Relaxed structures from a DFT study of one Sb atom on free-standing graphene with a 21.8° tilt boundary of pentagons and heptagons

They can include metastable forms and reference structures, such as a clean host or a free molecule. Learned potentials proposed many of the starting structures, and made any amorphous part.

A slab (C96Sb), relaxed in r2SCAN+rVV10:
97
Lattice="13.051 0 0 0 19.346 0 0 0 14" pbc="T T F"
C 2.803 7.293 5.537
C 6.503 7.955 5.545
C 13.028 7.955 5.545
C 5.112 8.283 5.537
C 11.637 8.279 5.549
C 2.315 8.564 5.504
C 8.843 8.56 5.518
C 0.965 8.949 5.51
C 7.491 8.947 5.517
C 3.169 9.669 5.496
C 4.556 9.669 5.516
C 9.695 9.667 5.501
C 11.081 9.668 5.521
C 0.964 10.386 5.507
C 7.49 10.384 5.503
C 2.319 10.773 5.5
C 8.844 10.771 5.493
C 5.109 11.052 5.528
C 11.634 11.052 5.526
C 6.505 11.378 5.523
C 13.03 11.378 5.528
C 2.803 12.043 5.531
C 9.328 12.043 5.514
C 4.217 12.185 5.543
C 10.742 12.186 5.529
C 6.978 12.751 5.541
C 8.372 13.079 5.539
C 4.21 3.405 5.649
C 3.737 4.732 5.609
C 2.322 4.935 5.609
C 6.059 5.506 5.606
C 12.584 5.507 5.629
C 4.676 5.802 5.585
C 11.204 5.798 5.634
C 1.846 6.258 5.572
C 8.371 6.253 5.606
C 0.452 6.584 5.576
C 6.978 6.581 5.583
C 4.216 7.149 5.551
C 10.744 7.144 5.581
C 9.329 7.289 5.568
C 0.452 12.751 5.553
C 1.846 13.078 5.562
C 4.676 13.535 5.575
C 11.2 13.535 5.56
C 6.061 13.829 5.574
C 12.586 13.827 5.577
C 2.318 14.402 5.61
C 8.844 14.406 5.575
C 3.741 14.602 5.613
C 10.266 14.604 5.586
C -0.001 15.179 5.629
C 6.523 15.182 5.609
C 7.91 15.478 5.611
C 5.086 0.717 5.729
C 3.739 1.099 5.733
C 6.074 1.704 5.713
C 3.253 2.372 5.682
C 1.844 2.52 5.684
C 5.603 3.077 5.671
C 1.383 3.861 5.653
C 7.906 3.856 5.696
C 0 4.153 5.676
C 6.523 4.151 5.652
C 10.266 4.721 5.701
C 8.843 4.927 5.673
C 1.383 15.472 5.653
C 4.212 15.929 5.66
C 10.736 15.933 5.652
C 5.605 16.257 5.655
C 12.132 16.256 5.681
C 1.842 16.819 5.713
C 8.369 16.826 5.669
C 3.255 16.961 5.714
C 9.782 16.964 5.704
C 6.077 17.632 5.694
C 7.476 17.962 5.707
C 5.091 18.617 5.736
C 0.941 1.384 5.754
C 7.47 1.372 5.763
C 8.364 2.507 5.778
C 12.138 3.076 5.783
C 10.735 3.403 5.809
C 12.605 17.62 5.782
C 0.951 17.953 5.764
C 3.74 18.233 5.754
C 10.268 18.236 5.838
C 1.501 19.332 5.778
C 2.886 19.338 5.766
C 8.019 19.341 5.79
C 12.627 1.72 5.855
C 9.772 2.367 5.892
C 11.618 18.599 5.911
C 9.415 19.342 5.907
C 10.243 1.098 6.043
C 11.635 0.705 6.174
Sb 11.78 0.629 8.507

A slab (C96Sb), relaxed in r2SCAN+rVV10:
97
Lattice="13.051 0 0 0 19.346 0 0 0 14" pbc="T T F"
C 10.753 7.148 5.539
C 2.814 7.29 5.54
C 9.338 7.291 5.525
C 6.516 7.956 5.529
C 13.041 7.956 5.531
C 5.12 8.282 5.531
C 11.645 8.282 5.527
C 2.329 8.561 5.499
C 8.855 8.563 5.495
C 0.974 8.948 5.503
C 7.5 8.949 5.502
C 3.179 9.665 5.489
C 4.567 9.665 5.51
C 9.706 9.667 5.493
C 11.092 9.666 5.512
C 0.976 10.385 5.496
C 7.501 10.387 5.505
C 2.326 10.77 5.488
C 8.854 10.774 5.503
C 5.123 11.052 5.522
C 11.648 11.055 5.532
C 6.513 11.379 5.529
C 13.039 11.379 5.525
C 2.814 12.041 5.516
C 9.339 12.045 5.546
C 4.227 12.186 5.531
C 1.857 13.077 5.549
C 7.92 3.857 5.639
C 6.534 4.152 5.637
C 3.751 4.732 5.638
C 10.276 4.73 5.61
C 2.329 4.932 5.633
C 8.854 4.928 5.599
C 6.071 5.505 5.596
C 12.596 5.507 5.595
C 4.686 5.799 5.594
C 11.21 5.799 5.577
C 1.857 6.256 5.577
C 8.382 6.255 5.557
C 0.462 6.583 5.565
C 6.988 6.583 5.556
C 4.228 7.148 5.553
C 10.754 12.19 5.558
C 0.462 12.751 5.553
C 6.988 12.753 5.563
C 8.382 13.082 5.583
C 4.687 13.532 5.566
C 11.214 13.536 5.61
C 6.07 13.828 5.587
C 12.595 13.827 5.605
C 2.332 14.4 5.589
C 3.748 14.603 5.592
C 6.534 15.183 5.639
C 1.394 15.474 5.639
C 4.221 15.929 5.642
C 7.486 1.372 5.731
C 6.087 1.702 5.725
C 3.265 2.373 5.748
C 9.793 2.37 5.73
C 1.853 2.515 5.741
C 8.379 2.508 5.696
C 5.616 3.078 5.686
C 12.142 3.078 5.706
C 4.223 3.406 5.691
C 10.747 3.401 5.678
C 1.393 3.862 5.678
C 0.009 4.155 5.652
C 8.853 14.408 5.652
C 10.277 14.613 5.679
C 0.011 15.181 5.658
C 7.917 15.478 5.682
C 5.614 16.258 5.668
C 1.855 16.815 5.682
C 3.264 16.962 5.687
C 6.085 17.63 5.722
C 1.512 0.001 5.799
C 5.102 0.717 5.769
C 3.75 1.101 5.791
C 0.961 1.381 5.788
C 12.616 1.714 5.803
C 10.746 15.93 5.793
C 12.149 16.258 5.771
C 8.375 16.826 5.772
C 0.952 17.95 5.76
C 7.48 17.962 5.769
C 3.75 18.235 5.756
C 5.097 18.617 5.753
C 2.897 19.342 5.796
C 8.03 19.338 5.805
C 11.628 0.734 5.928
C 10.279 1.097 5.857
C 9.783 16.966 5.884
C 12.637 17.613 5.853
C 9.425 19.337 5.919
C 10.254 18.234 6.044
C 11.645 18.626 6.177
Sb 11.787 18.681 8.512

A slab (C96Sb, net moment 1 μB), relaxed in r2SCAN+rVV10:
97
Lattice="13.051 0 0 0 19.346 0 0 0 14" pbc="T T F"
C 8.04 0 5.249
C 9.428 0 5.236
C 11.633 0.718 5.225
C 10.279 1.105 5.231
C 0.961 1.385 5.243
C 12.619 1.711 5.231
C 9.793 2.375 5.238
C 1.854 2.518 5.247
C 8.379 2.518 5.245
C 12.144 3.083 5.232
C 4.225 3.411 5.249
C 10.751 3.411 5.235
C 1.394 3.866 5.237
C 7.92 3.866 5.241
C 0.011 4.159 5.232
C 6.536 4.159 5.242
C 3.753 4.736 5.236
C 10.278 4.736 5.232
C 2.33 4.937 5.232
C 8.856 4.937 5.233
C 6.072 5.514 5.232
C 12.598 5.514 5.226
C 4.689 5.807 5.229
C 11.214 5.807 5.225
C 1.858 6.262 5.221
C 8.383 6.262 5.224
C 0.464 6.59 5.219
C 6.99 6.59 5.224
C 4.229 7.155 5.219
C 10.755 7.155 5.218
C 2.815 7.298 5.214
C 9.341 7.298 5.216
C 6.516 7.963 5.216
C 13.041 7.963 5.213
C 5.122 8.288 5.215
C 11.648 8.288 5.214
C 2.33 8.569 5.204
C 8.855 8.569 5.207
C 0.976 8.955 5.205
C 7.502 8.955 5.209
C 3.181 9.673 5.203
C 4.568 9.673 5.21
C 9.707 9.673 5.205
C 11.093 9.673 5.21
C 0.976 10.391 5.206
C 7.502 10.391 5.21
C 2.33 10.778 5.205
C 8.855 10.778 5.208
C 5.122 11.058 5.216
C 11.648 11.058 5.214
C 6.516 11.384 5.217
C 13.041 11.383 5.214
C 2.815 12.048 5.215
C 9.341 12.048 5.217
C 4.229 12.191 5.22
C 10.755 12.191 5.22
C 0.464 12.756 5.221
C 6.99 12.756 5.226
C 1.858 13.084 5.223
C 8.383 13.084 5.227
C 4.689 13.539 5.231
C 11.214 13.539 5.227
C 6.072 13.832 5.234
C 12.598 13.832 5.228
C 2.33 14.409 5.234
C 8.856 14.409 5.235
C 3.753 14.61 5.238
C 10.278 14.61 5.234
C 0.011 15.187 5.234
C 6.536 15.187 5.244
C 1.394 15.48 5.238
C 7.92 15.48 5.243
C 10.751 15.935 5.236
C 12.144 16.263 5.234
C 1.854 16.828 5.248
C 8.379 16.828 5.246
C 9.793 16.971 5.239
C 12.619 17.635 5.231
C 0.961 17.961 5.244
C 10.279 18.242 5.231
C 11.633 18.628 5.226
C 1.515 0 5.254
C 2.901 0 5.271
C 5.107 0.718 5.27
C 3.753 1.105 5.271
C 7.486 1.385 5.252
C 6.093 1.71 5.259
C 3.268 2.375 5.257
C 5.619 3.083 5.251
C 4.225 15.935 5.251
C 5.619 16.263 5.253
C 3.268 16.971 5.259
C 6.093 17.636 5.26
C 7.486 17.961 5.253
C 3.753 18.241 5.272
C 5.107 18.628 5.271
Sb 11.794 19.31 8.797

A slab (C96Sb, net moment 1 μB), relaxed in r2SCAN+rVV10:
97
Lattice="13.051 0 0 0 19.346 0 0 0 14" pbc="T T F"
C 8.037 0.004 5.243
C 9.424 0.004 5.211
C 11.629 0.723 5.217
C 10.275 1.109 5.211
C 12.615 1.715 5.246
C 9.79 2.38 5.244
C 10.275 18.246 5.216
C 11.629 18.632 5.22
C 1.511 0.004 5.26
C 2.898 0.004 5.262
C 5.103 0.722 5.266
C 3.75 1.109 5.264
C 0.957 1.389 5.26
C 7.483 1.389 5.26
C 6.089 1.715 5.27
C 3.264 2.379 5.272
C 1.85 2.523 5.272
C 8.376 2.522 5.262
C 5.615 3.088 5.28
C 12.141 3.087 5.264
C 4.221 3.415 5.283
C 10.747 3.415 5.266
C 1.391 3.871 5.282
C 7.917 3.87 5.283
C 0.007 4.163 5.283
C 6.533 4.163 5.289
C 3.749 4.74 5.294
C 10.275 4.74 5.289
C 2.327 4.942 5.295
C 8.852 4.941 5.293
C 6.069 5.518 5.302
C 12.594 5.518 5.298
C 4.685 5.811 5.305
C 11.21 5.811 5.302
C 1.854 6.266 5.308
C 8.38 6.266 5.31
C 0.461 6.594 5.31
C 6.986 6.594 5.312
C 4.226 7.159 5.316
C 10.751 7.159 5.316
C 2.812 7.302 5.319
C 9.337 7.302 5.322
C 6.512 7.967 5.323
C 13.037 7.967 5.321
C 5.119 8.293 5.323
C 11.644 8.293 5.322
C 2.326 8.573 5.332
C 8.852 8.573 5.335
C 0.972 8.96 5.33
C 7.498 8.959 5.334
C 3.178 9.677 5.335
C 4.564 9.677 5.329
C 9.703 9.677 5.338
C 11.09 9.677 5.33
C 0.972 10.395 5.333
C 7.498 10.395 5.336
C 2.326 10.782 5.335
C 8.852 10.782 5.338
C 5.119 11.062 5.326
C 11.644 11.062 5.326
C 6.512 11.388 5.327
C 13.037 11.388 5.325
C 2.812 12.053 5.326
C 9.337 12.053 5.328
C 4.226 12.196 5.322
C 10.751 12.196 5.323
C 0.461 12.761 5.317
C 6.986 12.761 5.32
C 1.854 13.088 5.316
C 8.38 13.088 5.318
C 4.685 13.544 5.313
C 11.21 13.544 5.31
C 6.069 13.837 5.31
C 12.594 13.837 5.306
C 2.327 14.413 5.304
C 8.852 14.413 5.302
C 3.749 14.615 5.303
C 10.275 14.615 5.298
C 0.007 15.191 5.291
C 6.533 15.191 5.298
C 1.391 15.484 5.291
C 7.916 15.484 5.291
C 4.221 15.94 5.29
C 10.747 15.94 5.275
C 5.615 16.267 5.287
C 12.141 16.267 5.271
C 1.85 16.832 5.278
C 8.376 16.832 5.269
C 3.264 16.976 5.279
C 9.79 16.975 5.252
C 6.089 17.64 5.275
C 12.615 17.64 5.251
C 0.957 17.966 5.263
C 7.483 17.966 5.263
C 3.75 18.246 5.267
C 5.103 18.633 5.268
Sb 10.903 0.059 8.789

A slab (C96Sb, net moment 1 μB), relaxed in r2SCAN+rVV10:
97
Lattice="13.051 0 0 0 19.346 0 0 0 14" pbc="T T F"
Sb 10.841 19.333 5.206
C 2.327 8.563 8.526
C 8.852 8.563 8.523
C 0.973 8.95 8.53
C 7.499 8.95 8.527
C 3.178 9.668 8.516
C 4.565 9.668 8.536
C 9.704 9.668 8.514
C 11.091 9.668 8.535
C 0.973 10.386 8.525
C 7.499 10.386 8.522
C 2.327 10.773 8.518
C 8.852 10.773 8.515
C 5.119 11.053 8.548
C 11.645 11.054 8.548
C 6.513 11.379 8.547
C 13.038 11.379 8.548
C 2.812 12.044 8.548
C 9.338 12.044 8.546
C 3.75 4.731 8.642
C 10.275 4.73 8.647
C 2.327 4.933 8.637
C 8.853 4.932 8.639
C 6.069 5.509 8.62
C 12.595 5.509 8.624
C 4.686 5.802 8.612
C 11.211 5.801 8.615
C 1.855 6.257 8.597
C 8.381 6.257 8.596
C 0.461 6.585 8.591
C 6.987 6.585 8.589
C 4.226 7.15 8.576
C 10.752 7.15 8.576
C 2.812 7.293 8.564
C 9.338 7.293 8.562
C 6.513 7.957 8.558
C 13.038 7.957 8.559
C 5.119 8.283 8.557
C 11.645 8.283 8.557
C 4.226 12.187 8.56
C 10.752 12.187 8.56
C 0.461 12.752 8.573
C 6.987 12.752 8.571
C 1.855 13.079 8.577
C 8.381 13.08 8.576
C 4.686 13.535 8.592
C 11.211 13.535 8.594
C 6.069 13.828 8.6
C 12.595 13.828 8.603
C 2.327 14.404 8.615
C 8.853 14.404 8.617
C 3.75 14.606 8.62
C 10.275 14.606 8.626
C 0.008 15.182 8.642
C 6.534 15.182 8.637
C 1.391 15.475 8.648
C 7.917 15.475 8.649
C 5.104 0.713 8.733
C 3.75 1.1 8.739
C 0.958 1.38 8.721
C 7.484 1.38 8.723
C 6.09 1.706 8.713
C 12.616 1.706 8.735
C 3.265 2.37 8.71
C 9.791 2.37 8.738
C 1.851 2.514 8.701
C 8.377 2.513 8.712
C 5.616 3.079 8.685
C 12.141 3.079 8.701
C 4.222 3.406 8.68
C 10.747 3.406 8.696
C 1.391 3.862 8.668
C 7.917 3.861 8.669
C 0.008 4.154 8.663
C 6.534 4.154 8.657
C 4.222 15.931 8.66
C 10.747 15.931 8.676
C 5.616 16.258 8.667
C 12.141 16.258 8.683
C 1.851 16.823 8.685
C 8.377 16.823 8.696
C 3.265 16.966 8.694
C 9.791 16.966 8.722
C 6.09 17.631 8.701
C 12.616 17.63 8.724
C 0.958 17.956 8.712
C 7.484 17.957 8.714
C 3.75 18.236 8.731
C 5.104 18.623 8.728
C 1.512 19.341 8.73
C 2.899 19.341 8.742
C 8.038 19.341 8.748
C 11.63 0.713 8.781
C 10.276 1.1 8.792
C 10.276 18.236 8.784
C 11.63 18.623 8.776
C 9.424 19.341 8.794

A slab (C96), relaxed in r2SCAN+rVV10:
96
Lattice="13.051 0 0 0 19.346 0 0 0 14" pbc="T T F"
C 1.515 0 6.913
C 2.902 0 6.893
C 8.041 0 6.917
C 9.427 0 6.904
C 5.107 0.718 6.901
C 11.633 0.718 6.913
C 3.753 1.105 6.897
C 10.279 1.105 6.909
C 0.961 1.385 6.93
C 7.486 1.385 6.93
C 6.093 1.711 6.928
C 12.619 1.711 6.933
C 3.268 2.375 6.929
C 9.794 2.375 6.936
C 1.854 2.518 6.943
C 8.379 2.518 6.946
C 1.854 16.828 6.943
C 8.379 16.828 6.946
C 3.268 16.971 6.929
C 9.794 16.971 6.936
C 6.093 17.635 6.927
C 12.619 17.635 6.933
C 0.961 17.961 6.93
C 7.486 17.961 6.93
C 3.753 18.241 6.897
C 10.279 18.241 6.909
C 5.107 18.628 6.901
C 11.633 18.628 6.913
C 5.619 3.084 6.954
C 12.144 3.084 6.958
C 4.225 3.411 6.959
C 10.751 3.411 6.964
C 1.395 3.866 6.977
C 7.92 3.866 6.977
C 0.011 4.159 6.985
C 6.536 4.159 6.983
C 3.753 4.736 6.997
C 10.278 4.736 6.999
C 2.33 4.938 7.004
C 8.856 4.937 7.005
C 6.072 5.514 7.017
C 12.598 5.514 7.019
C 4.689 5.807 7.025
C 11.214 5.807 7.027
C 1.858 6.262 7.042
C 8.383 6.262 7.041
C 0.464 6.59 7.048
C 6.99 6.59 7.046
C 0.464 12.756 7.047
C 6.99 12.757 7.046
C 1.858 13.084 7.042
C 8.383 13.084 7.041
C 4.689 13.539 7.025
C 11.214 13.539 7.027
C 6.072 13.832 7.017
C 12.598 13.832 7.019
C 2.33 14.409 7.004
C 8.856 14.409 7.004
C 3.753 14.61 6.997
C 10.278 14.61 6.999
C 0.011 15.187 6.985
C 6.536 15.187 6.983
C 1.395 15.48 6.976
C 7.92 15.48 6.976
C 4.225 15.935 6.958
C 10.751 15.935 6.963
C 5.619 16.262 6.953
C 12.144 16.262 6.958
C 4.229 7.155 7.058
C 10.755 7.155 7.059
C 2.815 7.298 7.071
C 9.341 7.298 7.07
C 6.516 7.962 7.072
C 13.041 7.962 7.074
C 5.122 8.288 7.073
C 11.648 8.288 7.074
C 2.33 8.568 7.103
C 8.855 8.568 7.101
C 0.976 8.955 7.098
C 7.501 8.955 7.096
C 3.181 9.673 7.107
C 4.568 9.673 7.089
C 9.707 9.673 7.105
C 11.093 9.673 7.089
C 0.976 10.391 7.098
C 7.501 10.391 7.096
C 2.33 10.778 7.103
C 8.855 10.778 7.101
C 5.122 11.058 7.073
C 11.648 11.058 7.074
C 6.516 11.384 7.072
C 13.041 11.384 7.074
C 2.815 12.048 7.071
C 9.341 12.048 7.07
C 4.229 12.191 7.058
C 10.755 12.191 7.059
